Relaxed surfaces of La2Sb (I4/mmm)

Miller indices refer to the conventional cell with roughly a = 4.6 Å, c = 18.1 Å. A slab's termination, or an adsorbate's site, needn't be the most stable one. Unless it was free, the lattice is the bulk crystal's, which may come from another functional.

A (001) slab (8 La and 4 Sb atoms, net moment 0.1 μB), relaxed in r2SCAN+rVV10:
12
Lattice="4.6021 0 0 0 4.6021 0 0 0 31.5181" pbc="T T F"
La 0 0 8.007
Sb 2.301 2.301 8.631
La 2.301 0 11.141
La 0 2.301 11.141
Sb 2.301 2.301 13.674
La 0 0 14.487
La 2.301 2.301 17.031
Sb 0 0 17.844
La 2.301 0 20.377
La 0 2.301 20.377
Sb 0 0 22.887
La 2.301 2.301 23.511

A (112) slab (16 La and 8 Sb atoms, net moment 4.8 μB), relaxed in r2SCAN+rVV10:
24
Lattice="6.5083 0 0 0 9.7615 0 0 0 26.2391" pbc="T T F"
Sb 0 1.422 7.873
La 3.254 2.058 8.32
La 1.601 8.308 8.353
La 4.908 8.308 8.353
La 0 4.499 9.048
Sb 3.254 5.354 9.15
Sb 3.254 0.118 10.892
La 0 0.979 11.18
La 1.546 7.03 11.619
La 4.962 7.03 11.619
La 3.254 3.384 11.99
Sb 0 4.13 12.28
Sb 0 8.884 13.959
La 3.254 9.63 14.249
La 1.546 5.984 14.62
La 4.962 5.984 14.62
La 0 2.274 15.059
Sb 3.254 3.135 15.347
Sb 3.254 7.66 17.089
La 0 8.515 17.191
La 3.254 1.195 17.919
La 1.601 4.706 17.886
La 4.908 4.706 17.886
Sb 0 1.831 18.366

A (110) slab (32 La and 16 Sb atoms, net moment 16.8 μB), relaxed in r2SCAN+rVV10:
48
Lattice="6.5083 0 0 0 18.4063 0 0 0 28.6566" pbc="T T F"
La 1.63 0 7.974
La 4.879 0 7.974
Sb 3.254 2.573 9.425
Sb 0 6.57 9.436
Sb 0 11.836 9.436
Sb 3.254 15.834 9.425
La 3.254 5.86 9.546
La 3.254 12.547 9.546
La 0 3.29 9.585
La 0 15.116 9.585
La 1.587 9.203 10.8
La 4.922 9.203 10.8
La 1.717 0 10.996
La 4.792 0 10.996
Sb 3.254 6.724 12.632
Sb 3.254 11.682 12.632
Sb 0 2.44 12.725
La 0 5.842 12.695
La 0 12.565 12.695
Sb 0 15.966 12.725
La 3.254 3.308 12.755
La 3.254 15.098 12.755
La 1.601 9.203 14.213
La 4.908 9.203 14.213
La 1.601 0 14.444
La 4.908 0 14.444
La 3.254 5.895 15.901
Sb 0 6.763 15.931
Sb 0 11.643 15.931
La 3.254 12.511 15.901
Sb 3.254 2.479 16.025
La 0 3.362 15.962
La 0 15.045 15.962
Sb 3.254 15.927 16.025
La 1.717 9.203 17.66
La 4.792 9.203 17.66
La 1.587 0 17.856
La 4.922 0 17.856
La 3.254 3.343 19.11
La 0 5.913 19.072
La 0 12.493 19.072
La 3.254 15.063 19.11
Sb 0 2.633 19.221
Sb 3.254 6.631 19.232
Sb 3.254 11.776 19.232
Sb 0 15.773 19.221
La 1.63 9.203 20.683
La 4.879 9.203 20.683

A (100) slab (20 La and 10 Sb atoms, net moment 7.6 μB), relaxed in r2SCAN+rVV10:
30
Lattice="4.6021 0 0 0 18.4063 0 0 0 24.8441" pbc="T T F"
La 2.301 9.203 7.357
La 2.301 0 7.83
Sb 0 6.877 7.871
Sb 0 11.529 7.871
La 0 3.498 7.975
La 0 14.908 7.975
La 0 0 10.045
Sb 2.301 2.506 10.094
La 2.301 5.923 10.084
La 2.301 12.483 10.084
Sb 2.301 15.9 10.094
La 0 9.203 10.282
La 2.301 0 12.422
La 0 3.306 12.422
Sb 0 6.653 12.422
La 2.301 9.203 12.422
Sb 0 11.753 12.422
La 0 15.1 12.422
La 0 9.203 14.562
La 0 0 14.799
Sb 2.301 2.506 14.75
La 2.301 5.923 14.76
La 2.301 12.483 14.76
Sb 2.301 15.9 14.75
La 0 3.498 16.869
La 0 14.908 16.869
La 2.301 0 17.014
Sb 0 6.877 16.973
Sb 0 11.529 16.973
La 2.301 9.203 17.487
